Relaxed surfaces of Tl2S2SrXe (P3m1)

Miller indices refer to the conventional cell with roughly a = 4.2 Å, c = 27.0 Å. A slab's termination, or an adsorbate's site, needn't be the most stable one. Unless it was free, the lattice is the bulk crystal's, which may come from another functional.

A (0001) slab (8 S, 4 Sr, 8 Tl and 4 Xe atoms), relaxed in r2SCAN+rVV10 with the first 18 atoms held:
24
Lattice="-2.1163 3.6656 0 -6.349 -3.6656 0 0 0 42.3454" pbc="T T F"
S -4.233 0 12.896
S 0 0 12.896
Tl -4.233 -2.444 14.531
Tl -2.116 1.222 14.531
Tl -6.349 -1.222 17.262
Tl -2.116 -1.222 17.262
S -4.233 0 18.928
S 0 0 18.928
Sr -4.233 -2.444 20.632
Sr -2.116 1.222 20.632
S -6.349 -1.222 22.373
S -2.116 -1.222 22.373
Sr -4.233 0 24.115
Sr 0 0 24.115
S -4.233 -2.444 25.819
S -2.116 1.222 25.819
Tl -6.349 -1.222 27.508
Tl -2.116 -1.222 27.508
Xe -6.326 -3.652 7.774
Tl -6.347 -1.221 11.259
Tl -2.126 -1.227 11.255
Xe -4.233 -2.444 30.932
Xe -2.11 1.226 30.975
Xe -4.26 -0.016 34.55

A (0001) slab (4 S, 2 Sr, 4 Tl and 2 Xe atoms), relaxed in r2SCAN+rVV10 with the first 8 atoms held:
12
Lattice="4.2327 0 0 -2.1163 3.6656 0 0 0 38.7351" pbc="T T F"
S 0 0 12.896
Tl 2.116 1.222 14.531
Tl 0 2.444 17.262
S 0 0 18.928
Sr 2.116 1.222 20.632
S 0 2.444 22.373
Sr 0 0 24.115
S 2.116 1.222 25.819
Xe 0 0 7.801
Tl 0 2.444 11.263
Tl 0 2.444 27.495
Xe 2.116 1.222 30.969

A (0001) slab (8 S, 4 Sr, 8 Tl and 4 Xe atoms), relaxed in r2SCAN+rVV10 with the first 13 atoms held:
24
Lattice="4.2327 0 0 -2.1163 3.6656 0 0 0 65.6805" pbc="T T F"
S 0 0 18.928
Sr 2.116 1.222 20.632
S 0 2.444 22.373
Sr 0 0 24.115
S 2.116 1.222 25.819
Tl 0 2.444 27.508
Xe 2.116 1.222 31.035
Xe 0 0 34.645
Tl 0 2.444 38.182
S 0 0 39.841
Tl 2.116 1.222 41.476
Tl 0 2.444 44.208
S 0 0 45.873
Xe 0 0 8.027
Tl 0 2.444 11.496
S 0 0 13.136
Tl 2.116 1.222 14.734
Tl 0 2.444 17.281
Sr 2.116 1.222 47.581
S 0 2.444 49.326
Sr 0 0 51.071
S 2.116 1.222 52.783
Tl 0 2.444 54.456
Xe 2.116 1.222 57.928
